Relaxed structures from a DFT study of an adlayer of CHC on Ru(10-15)

They can include metastable forms and reference structures, such as a clean host or a free molecule. Learned potentials proposed many of the starting structures, and made any amorphous part.

A slab (C12H6Ru80), relaxed in rev-vdW-DF2 with the first 40 atoms held:
98
Lattice="12.5651 0 0 -1.1695 10.7792 0 0 0 25" pbc="T T F"
Ru 6.883 0.747 6
Ru 6.591 3.442 6
Ru 6.299 6.136 6
Ru 6.006 8.831 6
Ru 0.308 0.034 6.134
Ru 0.016 2.728 6.134
Ru -0.276 5.423 6.134
Ru -0.569 8.118 6.134
Ru 4.544 1.856 6.803
Ru 4.252 4.551 6.803
Ru 3.96 7.246 6.803
Ru 3.667 9.941 6.803
Ru 10.535 1.143 6.937
Ru 10.242 3.838 6.937
Ru 9.95 6.533 6.937
Ru 9.657 9.227 6.937
Ru 2.498 0.271 7.607
Ru 2.205 2.966 7.607
Ru 1.913 5.661 7.607
Ru 1.621 8.355 7.607
Ru 8.196 2.252 7.741
Ru 7.903 4.947 7.741
Ru 7.611 7.642 7.741
Ru 7.318 10.337 7.741
Ru 0.159 1.381 8.411
Ru -0.134 4.075 8.411
Ru -0.426 6.77 8.411
Ru -0.718 9.465 8.411
Ru 6.149 0.667 8.544
Ru 5.857 3.362 8.544
Ru 5.564 6.057 8.544
Ru 5.272 8.752 8.544
Ru 10.385 2.49 9.214
Ru 10.092 5.185 9.214
Ru 9.8 7.88 9.214
Ru 9.508 10.574 9.214
Ru 3.81 1.777 9.348
Ru 3.518 4.471 9.348
Ru 3.225 7.166 9.348
Ru 2.933 9.861 9.348
Ru 8.313 0.905 10.011
Ru 8.015 3.601 10.006
Ru 7.726 6.287 10.014
Ru 7.427 8.98 10.003
Ru 1.766 0.187 10.137
Ru 1.164 5.588 10.119
Ru 0.871 8.272 10.139
Ru 1.468 2.893 10.156
Ru 5.999 2.007 10.81
Ru 5.695 4.713 10.842
Ru 5.396 7.402 10.842
Ru 5.116 10.101 10.813
Ru 11.985 1.301 10.975
Ru 11.703 4.001 10.964
Ru 11.386 6.681 10.952
Ru 11.106 9.39 10.956
Ru 3.928 0.43 11.628
Ru 3.675 3.109 11.596
Ru 3.372 5.81 11.579
Ru 3.094 8.528 11.572
Ru 9.643 2.421 11.731
Ru 9.341 5.149 11.711
Ru 9.055 7.75 11.705
Ru 8.763 10.482 11.719
Ru 1.588 1.564 12.42
Ru 0.716 9.625 12.427
Ru 6.975 6.221 12.501
Ru 1.054 6.957 12.532
Ru 7.633 0.82 12.591
Ru 7.281 3.526 12.627
Ru 1.312 4.188 12.557
Ru 6.692 8.895 12.626
Ru 11.574 5.317 13.149
Ru 11.267 8.066 13.143
Ru 11.764 2.655 13.247
C 8.615 8.995 13.246
Ru 10.913 10.705 13.237
C 9.522 1.027 13.258
Ru 5.302 1.929 13.259
C 9.173 3.85 13.252
Ru 4.935 4.598 13.34
Ru 4.434 10.036 13.28
C 2.382 5.708 13.426
Ru 4.643 7.314 13.359
C 2.116 8.49 13.412
C 3.596 2.993 13.661
C 2.235 2.859 13.989
C 10.29 3.996 14.116
C 9.739 9.102 14.107
C 10.62 1.139 14.151
C 3.499 5.796 14.296
C 3.218 8.657 14.275
H 1.864 2.811 15.022
H 10.486 1.112 15.246
H 10.175 4.03 15.213
H 9.641 9.038 15.205
H 3.408 5.767 15.395
H 3.135 8.697 15.374

A slab (C16H8Ru80), relaxed in rev-vdW-DF2 with the first 40 atoms held:
104
Lattice="12.5651 0 0 -1.1695 10.7792 0 0 0 25" pbc="T T F"
Ru 6.883 0.747 6
Ru 6.591 3.442 6
Ru 6.299 6.136 6
Ru 6.006 8.831 6
Ru 0.308 0.034 6.134
Ru 0.016 2.728 6.134
Ru -0.276 5.423 6.134
Ru -0.569 8.118 6.134
Ru 4.544 1.856 6.803
Ru 4.252 4.551 6.803
Ru 3.96 7.246 6.803
Ru 3.667 9.941 6.803
Ru 10.535 1.143 6.937
Ru 10.242 3.838 6.937
Ru 9.95 6.533 6.937
Ru 9.657 9.227 6.937
Ru 2.498 0.271 7.607
Ru 2.205 2.966 7.607
Ru 1.913 5.661 7.607
Ru 1.621 8.355 7.607
Ru 8.196 2.252 7.741
Ru 7.903 4.947 7.741
Ru 7.611 7.642 7.741
Ru 7.318 10.337 7.741
Ru 0.159 1.381 8.411
Ru -0.134 4.075 8.411
Ru -0.426 6.77 8.411
Ru -0.718 9.465 8.411
Ru 6.149 0.667 8.544
Ru 5.857 3.362 8.544
Ru 5.564 6.057 8.544
Ru 5.272 8.752 8.544
Ru 10.385 2.49 9.214
Ru 10.092 5.185 9.214
Ru 9.8 7.88 9.214
Ru 9.508 10.574 9.214
Ru 3.81 1.777 9.348
Ru 3.518 4.471 9.348
Ru 3.225 7.166 9.348
Ru 2.933 9.861 9.348
Ru 8.3 0.9 10.011
Ru 8.008 3.595 10.011
Ru 7.716 6.29 10.011
Ru 7.423 8.985 10.011
Ru 1.75 0.191 10.153
Ru 1.458 2.885 10.153
Ru 1.166 5.58 10.153
Ru 0.873 8.275 10.153
Ru 5.982 2.013 10.828
Ru 5.689 4.707 10.828
Ru 5.397 7.402 10.828
Ru 5.105 10.097 10.829
Ru 11.985 1.3 10.963
Ru 11.693 3.995 10.962
Ru 11.4 6.69 10.963
Ru 11.108 9.385 10.962
Ru 3.973 0.431 11.582
Ru 3.681 3.126 11.583
Ru 3.389 5.821 11.583
Ru 3.096 8.515 11.583
Ru 9.637 2.409 11.717
Ru 9.345 5.104 11.717
Ru 9.053 7.799 11.717
Ru 8.76 10.494 11.717
Ru 1.63 1.54 12.525
Ru 1.337 4.235 12.526
Ru 1.045 6.93 12.525
Ru 0.753 9.625 12.526
Ru 7.6 0.824 12.605
Ru 7.307 3.519 12.605
Ru 7.015 6.214 12.604
Ru 6.723 8.909 12.605
C 9.502 1.031 13.249
Ru 11.787 2.643 13.245
C 9.208 3.726 13.249
Ru 11.495 5.338 13.245
C 8.917 6.42 13.249
Ru 11.203 8.032 13.245
C 8.624 9.115 13.249
Ru 10.91 10.727 13.245
C 2.981 0.324 13.424
Ru 5.266 1.935 13.351
C 2.688 3.018 13.424
Ru 4.974 4.63 13.351
C 2.397 5.713 13.423
Ru 4.682 7.325 13.351
C 2.104 8.408 13.424
Ru 4.389 10.019 13.351
C 10.61 1.151 14.141
C 10.317 3.846 14.141
C 10.025 6.541 14.141
C 9.732 9.236 14.141
C 4.108 0.446 14.288
C 3.815 3.141 14.288
C 3.523 5.836 14.288
C 3.23 8.53 14.288
H 10.469 1.136 15.236
H 10.178 3.831 15.236
H 9.884 6.525 15.236
H 9.593 9.22 15.236
H 3.992 0.434 15.386
H 3.698 3.128 15.385
H 3.405 5.823 15.386
H 3.113 8.518 15.385

A slab (C16H8Ru80), relaxed in rev-vdW-DF2 with the first 40 atoms held:
104
Lattice="12.5651 0 0 -1.1695 10.7792 0 0 0 25" pbc="T T F"
Ru 6.883 0.747 6
Ru 6.591 3.442 6
Ru 6.299 6.136 6
Ru 6.006 8.831 6
Ru 0.308 0.034 6.134
Ru 0.016 2.728 6.134
Ru -0.276 5.423 6.134
Ru -0.569 8.118 6.134
Ru 4.544 1.856 6.803
Ru 4.252 4.551 6.803
Ru 3.96 7.246 6.803
Ru 3.667 9.941 6.803
Ru 10.535 1.143 6.937
Ru 10.242 3.838 6.937
Ru 9.95 6.533 6.937
Ru 9.657 9.227 6.937
Ru 2.498 0.271 7.607
Ru 2.205 2.966 7.607
Ru 1.913 5.661 7.607
Ru 1.621 8.355 7.607
Ru 8.196 2.252 7.741
Ru 7.903 4.947 7.741
Ru 7.611 7.642 7.741
Ru 7.318 10.337 7.741
Ru 0.159 1.381 8.411
Ru -0.134 4.075 8.411
Ru -0.426 6.77 8.411
Ru -0.718 9.465 8.411
Ru 6.149 0.667 8.544
Ru 5.857 3.362 8.544
Ru 5.564 6.057 8.544
Ru 5.272 8.752 8.544
Ru 10.385 2.49 9.214
Ru 10.092 5.185 9.214
Ru 9.8 7.88 9.214
Ru 9.508 10.574 9.214
Ru 3.81 1.777 9.348
Ru 3.518 4.471 9.348
Ru 3.225 7.166 9.348
Ru 2.933 9.861 9.348
Ru 8.318 0.904 10.003
Ru 8.029 3.594 9.994
Ru 7.727 6.292 10.018
Ru 7.429 8.992 9.999
Ru 1.759 0.191 10.137
Ru 1.468 2.885 10.14
Ru 1.166 5.58 10.148
Ru 0.876 8.274 10.148
Ru 5.695 4.712 10.821
Ru 5.402 7.403 10.834
Ru 5.112 10.092 10.83
Ru 11.974 1.303 10.947
Ru 5.988 2.029 10.851
Ru 11.689 4.009 10.955
Ru 11.391 6.69 10.961
Ru 11.109 9.377 10.951
Ru 3.977 0.432 11.593
Ru 3.692 3.132 11.581
Ru 3.389 5.824 11.584
Ru 3.098 8.512 11.589
Ru 9.637 2.367 11.713
Ru 9.349 5.088 11.735
Ru 9.054 7.82 11.733
Ru 8.758 10.536 11.708
Ru 7.576 0.805 12.493
Ru 1.618 1.523 12.504
Ru 1.317 4.237 12.511
Ru 1.032 6.928 12.523
Ru 0.732 9.627 12.523
Ru 6.73 8.945 12.594
Ru 7.356 3.439 12.72
Ru 7.059 6.279 12.694
Ru 11.875 2.688 13.139
Ru 10.991 10.703 13.139
C 9.003 6.45 13.237
C 9.303 3.596 13.271
Ru 11.507 5.333 13.252
Ru 11.201 8.049 13.251
C 8.602 9.246 13.278
Ru 4.378 10.007 13.347
C 2.981 0.321 13.424
Ru 5.233 1.931 13.373
C 2.64 3.001 13.406
C 2.39 5.714 13.413
Ru 4.654 7.332 13.366
C 2.085 8.403 13.418
Ru 4.911 4.582 13.474
C 6.783 5.032 14.138
C 9.727 9.374 14.128
C 10.387 3.722 14.162
C 10.064 6.547 14.172
C 4.095 0.42 14.302
C 3.714 3.094 14.316
C 3.476 5.857 14.323
C 3.207 8.533 14.289
C 6.558 3.822 14.705
H 9.63 9.402 15.227
H 10.275 3.682 15.258
H 9.897 6.524 15.261
H 3.977 0.399 15.399
H 3.574 3.003 15.404
H 3.317 5.928 15.412
H 3.089 8.527 15.386
H 6.687 3.399 15.7

A slab (C16H8Ru80), relaxed in rev-vdW-DF2 with the first 40 atoms held:
104
Lattice="12.5651 0 0 -1.1695 10.7792 0 0 0 25" pbc="T T F"
Ru 6.883 0.747 6
Ru 6.591 3.442 6
Ru 6.299 6.136 6
Ru 6.006 8.831 6
Ru 0.308 0.034 6.134
Ru 0.016 2.728 6.134
Ru -0.276 5.423 6.134
Ru -0.569 8.118 6.134
Ru 4.544 1.856 6.803
Ru 4.252 4.551 6.803
Ru 3.96 7.246 6.803
Ru 3.667 9.941 6.803
Ru 10.535 1.143 6.937
Ru 10.242 3.838 6.937
Ru 9.95 6.533 6.937
Ru 9.657 9.227 6.937
Ru 2.498 0.271 7.607
Ru 2.205 2.966 7.607
Ru 1.913 5.661 7.607
Ru 1.621 8.355 7.607
Ru 8.196 2.252 7.741
Ru 7.903 4.947 7.741
Ru 7.611 7.642 7.741
Ru 7.318 10.337 7.741
Ru 0.159 1.381 8.411
Ru -0.134 4.075 8.411
Ru -0.426 6.77 8.411
Ru -0.718 9.465 8.411
Ru 6.149 0.667 8.544
Ru 5.857 3.362 8.544
Ru 5.564 6.057 8.544
Ru 5.272 8.752 8.544
Ru 10.385 2.49 9.214
Ru 10.092 5.185 9.214
Ru 9.8 7.88 9.214
Ru 9.508 10.574 9.214
Ru 3.81 1.777 9.348
Ru 3.518 4.471 9.348
Ru 3.225 7.166 9.348
Ru 2.933 9.861 9.348
Ru 8.319 0.894 10.011
Ru 8.021 3.594 10.001
Ru 7.724 6.293 10.002
Ru 7.441 8.985 10.004
Ru 1.758 0.19 10.14
Ru 1.459 2.888 10.148
Ru 1.167 5.581 10.148
Ru 0.881 8.277 10.138
Ru 5.989 2.003 10.819
Ru 5.698 4.704 10.845
Ru 5.404 7.4 10.829
Ru 5.111 10.107 10.835
Ru 11.107 9.384 10.945
Ru 11.982 1.311 10.954
Ru 11.679 3.993 10.96
Ru 11.397 6.678 10.955
Ru 3.978 0.433 11.583
Ru 3.686 3.129 11.578
Ru 3.39 5.821 11.591
Ru 3.099 8.518 11.591
Ru 9.639 2.396 11.733
Ru 9.333 5.117 11.738
Ru 9.052 7.837 11.708
Ru 8.779 10.446 11.707
Ru 1.615 1.523 12.511
Ru 1.308 4.249 12.514
Ru 1.023 6.935 12.523
Ru 6.688 8.903 12.498
Ru 0.756 9.629 12.517
Ru 7.024 6.264 12.591
Ru 7.694 0.726 12.717
Ru 7.316 3.555 12.709
Ru 11.286 8.016 13.14
Ru 11.004 10.767 13.142
Ru 11.798 2.649 13.25
C 9.271 3.748 13.242
C 9.624 0.895 13.27
Ru 11.487 5.349 13.251
C 8.894 6.549 13.277
Ru 4.67 7.322 13.345
C 2.99 0.329 13.427
C 2.636 3.027 13.393
Ru 4.948 4.636 13.372
C 2.38 5.713 13.418
C 2.099 8.407 13.426
Ru 4.352 10.014 13.364
Ru 5.202 1.964 13.467
C 7.133 1.894 14.144
C 10.018 6.691 14.125
C 10.699 1.034 14.166
C 10.34 3.851 14.171
C 4.066 0.422 14.346
C 3.717 3.171 14.296
C 3.498 5.853 14.292
C 3.217 8.518 14.298
C 6.651 3.022 14.713
H 9.923 6.728 15.224
H 10.577 0.999 15.261
H 10.183 3.828 15.262
H 3.923 0.317 15.434
H 3.562 3.231 15.385
H 3.378 5.852 15.389
H 3.103 8.503 15.395
H 6.682 3.48 15.7

A slab (C20H10Ru80), relaxed in rev-vdW-DF2 with the first 40 atoms held:
110
Lattice="12.5651 0 0 -1.1695 10.7792 0 0 0 25" pbc="T T F"
Ru 6.883 0.747 6
Ru 6.591 3.442 6
Ru 6.299 6.136 6
Ru 6.006 8.831 6
Ru 0.308 0.034 6.134
Ru 0.016 2.728 6.134
Ru -0.276 5.423 6.134
Ru -0.569 8.118 6.134
Ru 4.544 1.856 6.803
Ru 4.252 4.551 6.803
Ru 3.96 7.246 6.803
Ru 3.667 9.941 6.803
Ru 10.535 1.143 6.937
Ru 10.242 3.838 6.937
Ru 9.95 6.533 6.937
Ru 9.657 9.227 6.937
Ru 2.498 0.271 7.607
Ru 2.205 2.966 7.607
Ru 1.913 5.661 7.607
Ru 1.621 8.355 7.607
Ru 8.196 2.252 7.741
Ru 7.903 4.947 7.741
Ru 7.611 7.642 7.741
Ru 7.318 10.337 7.741
Ru 0.159 1.381 8.411
Ru -0.134 4.075 8.411
Ru -0.426 6.77 8.411
Ru -0.718 9.465 8.411
Ru 6.149 0.667 8.544
Ru 5.857 3.362 8.544
Ru 5.564 6.057 8.544
Ru 5.272 8.752 8.544
Ru 10.385 2.49 9.214
Ru 10.092 5.185 9.214
Ru 9.8 7.88 9.214
Ru 9.508 10.574 9.214
Ru 3.81 1.777 9.348
Ru 3.518 4.471 9.348
Ru 3.225 7.166 9.348
Ru 2.933 9.861 9.348
Ru 8.308 0.891 10.003
Ru 8.014 3.597 9.986
Ru 7.723 6.281 10.003
Ru 7.429 8.987 9.986
Ru 1.755 0.191 10.143
Ru 1.463 2.889 10.145
Ru 1.17 5.58 10.143
Ru 0.879 8.279 10.145
Ru 5.988 2.007 10.83
Ru 5.403 7.397 10.83
Ru 5.703 4.703 10.874
Ru 5.118 10.092 10.873
Ru 11.979 1.298 10.957
Ru 11.685 3.99 10.954
Ru 11.394 6.687 10.957
Ru 11.1 9.379 10.954
Ru 3.971 0.426 11.597
Ru 3.684 3.132 11.596
Ru 3.386 5.816 11.597
Ru 3.1 8.522 11.596
Ru 9.634 2.409 11.716
Ru 9.341 5.096 11.723
Ru 9.049 7.799 11.716
Ru 8.756 10.486 11.723
Ru 1.613 1.534 12.489
Ru 1.31 4.248 12.492
Ru 1.029 6.924 12.489
Ru 0.725 9.638 12.492
Ru 7.656 0.793 12.702
Ru 7.319 3.55 12.71
Ru 7.071 6.182 12.702
Ru 6.735 8.939 12.71
C 9.594 1.028 13.236
Ru 11.801 2.65 13.24
C 9.276 3.744 13.244
Ru 11.512 5.334 13.244
C 9.01 6.417 13.236
Ru 11.216 8.039 13.24
C 8.691 9.134 13.245
Ru 10.928 10.724 13.244
C 2.953 0.329 13.422
C 2.607 3.022 13.408
Ru 4.915 4.618 13.407
C 2.368 5.718 13.422
C 2.023 8.412 13.408
Ru 4.33 10.008 13.407
Ru 5.179 1.969 13.486
Ru 4.595 7.359 13.486
C 10.658 1.159 14.167
C 7.109 1.919 14.163
C 10.351 3.849 14.168
C 10.073 6.549 14.167
C 6.525 7.308 14.164
C 9.766 9.239 14.168
C 4.031 0.432 14.342
C 3.679 3.159 14.318
C 3.446 5.822 14.341
C 3.094 8.548 14.318
C 6.618 3.054 14.716
C 6.035 8.444 14.715
H 10.489 1.148 15.257
H 10.194 3.828 15.26
H 9.904 6.538 15.257
H 9.61 9.218 15.26
H 3.879 0.344 15.431
H 3.518 3.205 15.406
H 3.294 5.733 15.431
H 2.933 8.596 15.407
H 6.669 3.531 15.695
H 6.087 8.921 15.694

A slab (C20H10Ru80), relaxed in rev-vdW-DF2 with the first 40 atoms held:
110
Lattice="12.5651 0 0 -1.1695 10.7792 0 0 0 25" pbc="T T F"
Ru 6.883 0.747 6
Ru 6.591 3.442 6
Ru 6.299 6.136 6
Ru 6.006 8.831 6
Ru 0.308 0.034 6.134
Ru 0.016 2.728 6.134
Ru -0.276 5.423 6.134
Ru -0.569 8.118 6.134
Ru 4.544 1.856 6.803
Ru 4.252 4.551 6.803
Ru 3.96 7.246 6.803
Ru 3.667 9.941 6.803
Ru 10.535 1.143 6.937
Ru 10.242 3.838 6.937
Ru 9.95 6.533 6.937
Ru 9.657 9.227 6.937
Ru 2.498 0.271 7.607
Ru 2.205 2.966 7.607
Ru 1.913 5.661 7.607
Ru 1.621 8.355 7.607
Ru 8.196 2.252 7.741
Ru 7.903 4.947 7.741
Ru 7.611 7.642 7.741
Ru 7.318 10.337 7.741
Ru 0.159 1.381 8.411
Ru -0.134 4.075 8.411
Ru -0.426 6.77 8.411
Ru -0.718 9.465 8.411
Ru 6.149 0.667 8.544
Ru 5.857 3.362 8.544
Ru 5.564 6.057 8.544
Ru 5.272 8.752 8.544
Ru 10.385 2.49 9.214
Ru 10.092 5.185 9.214
Ru 9.8 7.88 9.214
Ru 9.508 10.574 9.214
Ru 3.81 1.777 9.348
Ru 3.518 4.471 9.348
Ru 3.225 7.166 9.348
Ru 2.933 9.861 9.348
Ru 8.303 0.907 9.989
Ru 8.011 3.591 9.992
Ru 7.723 6.294 10.003
Ru 7.428 8.978 9.999
Ru 1.755 0.192 10.142
Ru 1.459 2.879 10.117
Ru 0.868 8.281 10.117
Ru 1.191 5.584 10.161
Ru 5.694 4.708 10.822
Ru 5.11 10.087 10.835
Ru 5.999 2.02 10.891
Ru 5.407 7.414 10.857
Ru 11.966 1.299 10.952
Ru 11.697 3.985 10.968
Ru 11.411 6.696 10.963
Ru 11.104 9.388 10.953
Ru 3.975 0.434 11.596
Ru 3.666 3.121 11.592
Ru 3.389 5.823 11.612
Ru 3.071 8.504 11.586
Ru 9.614 2.405 11.727
Ru 9.347 5.098 11.716
Ru 9.069 7.796 11.717
Ru 8.755 10.496 11.713
Ru 1.582 1.528 12.476
Ru 1.3 4.282 12.507
Ru 1.021 6.885 12.514
Ru 0.729 9.618 12.482
Ru 7.601 0.835 12.726
Ru 7.321 3.508 12.73
Ru 7.076 6.275 12.694
Ru 6.794 8.865 12.684
C 9.552 1.045 13.243
Ru 11.788 2.63 13.245
C 9.271 3.718 13.244
Ru 11.498 5.332 13.234
C 9.017 6.443 13.239
Ru 11.225 8.043 13.246
C 8.726 9.111 13.232
Ru 10.914 10.733 13.241
C 2.896 0.32 13.406
Ru 5.195 1.929 13.413
C 2.587 2.999 13.394
Ru 4.611 7.314 13.374
C 2.041 8.398 13.41
Ru 4.892 4.59 13.489
Ru 4.299 10.029 13.483
C 3.282 5.792 13.7
C 1.897 5.662 13.994
C 10.631 1.152 14.165
C 10.345 3.843 14.169
C 6.764 5.083 14.171
C 10.075 6.553 14.176
C 9.783 9.236 14.173
C 6.229 9.955 14.163
C 3.968 0.443 14.316
C 3.664 3.122 14.304
C 3.138 8.468 14.309
C 6.924 0.311 14.724
C 6.546 3.863 14.714
H 1.52 5.624 15.027
H 10.475 1.125 15.258
H 10.184 3.826 15.261
H 9.9 6.538 15.264
H 9.603 9.225 15.261
H 3.811 0.49 15.405
H 3.52 3.044 15.394
H 3.02 8.333 15.399
H 6.958 0.763 15.715
H 6.659 3.415 15.701

A slab (C20H10Ru80), relaxed in rev-vdW-DF2 with the first 40 atoms held:
110
Lattice="12.5651 0 0 -1.1695 10.7792 0 0 0 25" pbc="T T F"
Ru 6.883 0.747 6
Ru 6.591 3.442 6
Ru 6.299 6.136 6
Ru 6.006 8.831 6
Ru 0.308 0.034 6.134
Ru 0.016 2.728 6.134
Ru -0.276 5.423 6.134
Ru -0.569 8.118 6.134
Ru 4.544 1.856 6.803
Ru 4.252 4.551 6.803
Ru 3.96 7.246 6.803
Ru 3.667 9.941 6.803
Ru 10.535 1.143 6.937
Ru 10.242 3.838 6.937
Ru 9.95 6.533 6.937
Ru 9.657 9.227 6.937
Ru 2.498 0.271 7.607
Ru 2.205 2.966 7.607
Ru 1.913 5.661 7.607
Ru 1.621 8.355 7.607
Ru 8.196 2.252 7.741
Ru 7.903 4.947 7.741
Ru 7.611 7.642 7.741
Ru 7.318 10.337 7.741
Ru 0.159 1.381 8.411
Ru -0.134 4.075 8.411
Ru -0.426 6.77 8.411
Ru -0.718 9.465 8.411
Ru 6.149 0.667 8.544
Ru 5.857 3.362 8.544
Ru 5.564 6.057 8.544
Ru 5.272 8.752 8.544
Ru 10.385 2.49 9.214
Ru 10.092 5.185 9.214
Ru 9.8 7.88 9.214
Ru 9.508 10.574 9.214
Ru 3.81 1.777 9.348
Ru 3.518 4.471 9.348
Ru 3.225 7.166 9.348
Ru 2.933 9.861 9.348
Ru 8.306 0.906 9.989
Ru 8.015 3.591 9.99
Ru 7.722 6.295 10
Ru 7.43 8.98 10
Ru 1.756 0.193 10.144
Ru 1.465 2.885 10.144
Ru 1.169 5.582 10.144
Ru 0.878 8.272 10.144
Ru 5.696 4.715 10.829
Ru 5.112 10.09 10.83
Ru 5.998 2.015 10.883
Ru 5.407 7.404 10.862
Ru 11.968 1.299 10.953
Ru 11.683 3.993 10.959
Ru 11.4 6.686 10.956
Ru 11.106 9.388 10.957
Ru 3.977 0.436 11.594
Ru 3.686 3.122 11.594
Ru 3.387 5.827 11.598
Ru 3.096 8.507 11.599
Ru 9.615 2.407 11.73
Ru 9.344 5.099 11.717
Ru 9.065 7.799 11.719
Ru 8.756 10.495 11.716
Ru 1.591 1.535 12.48
Ru 1.318 4.241 12.491
Ru 1.034 6.928 12.504
Ru 0.74 9.615 12.489
Ru 7.609 0.838 12.722
Ru 7.321 3.507 12.723
Ru 7.066 6.27 12.691
Ru 6.785 8.864 12.691
C 9.561 1.047 13.245
Ru 11.795 2.643 13.243
C 9.274 3.722 13.247
Ru 11.511 5.334 13.242
C 9.012 6.443 13.236
Ru 11.229 8.035 13.244
C 8.723 9.112 13.236
Ru 10.922 10.731 13.24
C 2.906 0.326 13.404
Ru 5.21 1.93 13.416
C 2.613 3.001 13.403
C 2.366 5.702 13.425
Ru 4.618 7.317 13.4
C 2.072 8.411 13.427
Ru 4.897 4.587 13.479
Ru 4.304 10.045 13.479
C 10.641 1.153 14.163
C 10.349 3.852 14.168
C 6.768 5.066 14.162
C 10.076 6.547 14.168
C 9.783 9.238 14.17
C 6.235 9.974 14.162
C 3.976 0.452 14.318
C 3.686 3.107 14.316
C 3.446 5.845 14.338
C 3.158 8.503 14.34
C 6.927 0.327 14.726
C 6.543 3.858 14.725
H 10.487 1.133 15.257
H 10.193 3.839 15.261
H 9.906 6.527 15.258
H 9.611 9.219 15.26
H 3.816 0.494 15.407
H 3.538 3.033 15.405
H 3.284 5.907 15.428
H 3.014 8.409 15.43
H 6.967 0.781 15.715
H 6.678 3.423 15.716

A slab (C20H10Ru80), relaxed in rev-vdW-DF2 with the first 40 atoms held:
110
Lattice="12.5651 0 0 -1.1695 10.7792 0 0 0 25" pbc="T T F"
Ru 6.883 0.747 6
Ru 6.591 3.442 6
Ru 6.299 6.136 6
Ru 6.006 8.831 6
Ru 0.308 0.034 6.134
Ru 0.016 2.728 6.134
Ru -0.276 5.423 6.134
Ru -0.569 8.118 6.134
Ru 4.544 1.856 6.803
Ru 4.252 4.551 6.803
Ru 3.96 7.246 6.803
Ru 3.667 9.941 6.803
Ru 10.535 1.143 6.937
Ru 10.242 3.838 6.937
Ru 9.95 6.533 6.937
Ru 9.657 9.227 6.937
Ru 2.498 0.271 7.607
Ru 2.205 2.966 7.607
Ru 1.913 5.661 7.607
Ru 1.621 8.355 7.607
Ru 8.196 2.252 7.741
Ru 7.903 4.947 7.741
Ru 7.611 7.642 7.741
Ru 7.318 10.337 7.741
Ru 0.159 1.381 8.411
Ru -0.134 4.075 8.411
Ru -0.426 6.77 8.411
Ru -0.718 9.465 8.411
Ru 6.149 0.667 8.544
Ru 5.857 3.362 8.544
Ru 5.564 6.057 8.544
Ru 5.272 8.752 8.544
Ru 10.385 2.49 9.214
Ru 10.092 5.185 9.214
Ru 9.8 7.88 9.214
Ru 9.508 10.574 9.214
Ru 3.81 1.777 9.348
Ru 3.518 4.471 9.348
Ru 3.225 7.166 9.348
Ru 2.933 9.861 9.348
Ru 8.304 0.893 10.008
Ru 8.016 3.598 9.989
Ru 7.722 6.281 10.001
Ru 7.426 8.989 9.988
Ru 1.748 0.183 10.118
Ru 1.16 5.587 10.117
Ru 0.876 8.278 10.143
Ru 1.485 2.892 10.166
Ru 5.992 1.999 10.821
Ru 5.4 7.395 10.834
Ru 5.706 4.718 10.874
Ru 5.119 10.098 10.883
Ru 11.993 1.292 10.967
Ru 11.698 4.002 10.964
Ru 11.393 6.689 10.954
Ru 11.096 9.382 10.954
Ru 3.953 0.42 11.593
Ru 3.691 3.132 11.607
Ru 3.364 5.812 11.585
Ru 3.098 8.516 11.6
Ru 9.636 2.411 11.719
Ru 9.344 5.097 11.722
Ru 9.047 7.802 11.713
Ru 8.755 10.49 11.724
Ru 1.6 1.582 12.518
Ru 1.307 4.196 12.516
Ru 1.02 6.925 12.484
Ru 0.716 9.626 12.487
Ru 7.644 0.812 12.724
Ru 7.324 3.563 12.711
Ru 7.076 6.195 12.696
Ru 6.731 8.946 12.707
C 9.585 1.028 13.242
Ru 11.79 2.651 13.233
C 9.279 3.748 13.248
Ru 11.508 5.344 13.246
C 9.009 6.421 13.233
Ru 11.208 8.041 13.242
C 8.684 9.136 13.242
Ru 10.922 10.714 13.246
C 2.919 0.317 13.411
Ru 5.168 1.946 13.413
Ru 4.902 4.597 13.387
C 2.342 5.71 13.408
C 2.016 8.405 13.409
Ru 4.324 9.999 13.412
Ru 4.585 7.334 13.493
C 3.509 3.114 13.667
C 2.147 2.978 14.014
C 10.654 1.153 14.168
C 7.088 1.964 14.176
C 10.349 3.858 14.174
C 10.071 6.546 14.169
C 6.513 7.312 14.158
C 9.759 9.241 14.169
C 4.013 0.445 14.31
C 3.427 5.782 14.323
C 3.087 8.537 14.319
C 6.591 3.105 14.709
C 6.016 8.451 14.706
H 1.791 2.935 15.052
H 10.488 1.137 15.259
H 10.187 3.843 15.265
H 9.896 6.539 15.258
H 9.598 9.213 15.261
H 3.886 0.387 15.405
H 3.289 5.671 15.413
H 2.926 8.587 15.408
H 6.641 3.576 15.69
H 6.071 8.922 15.687
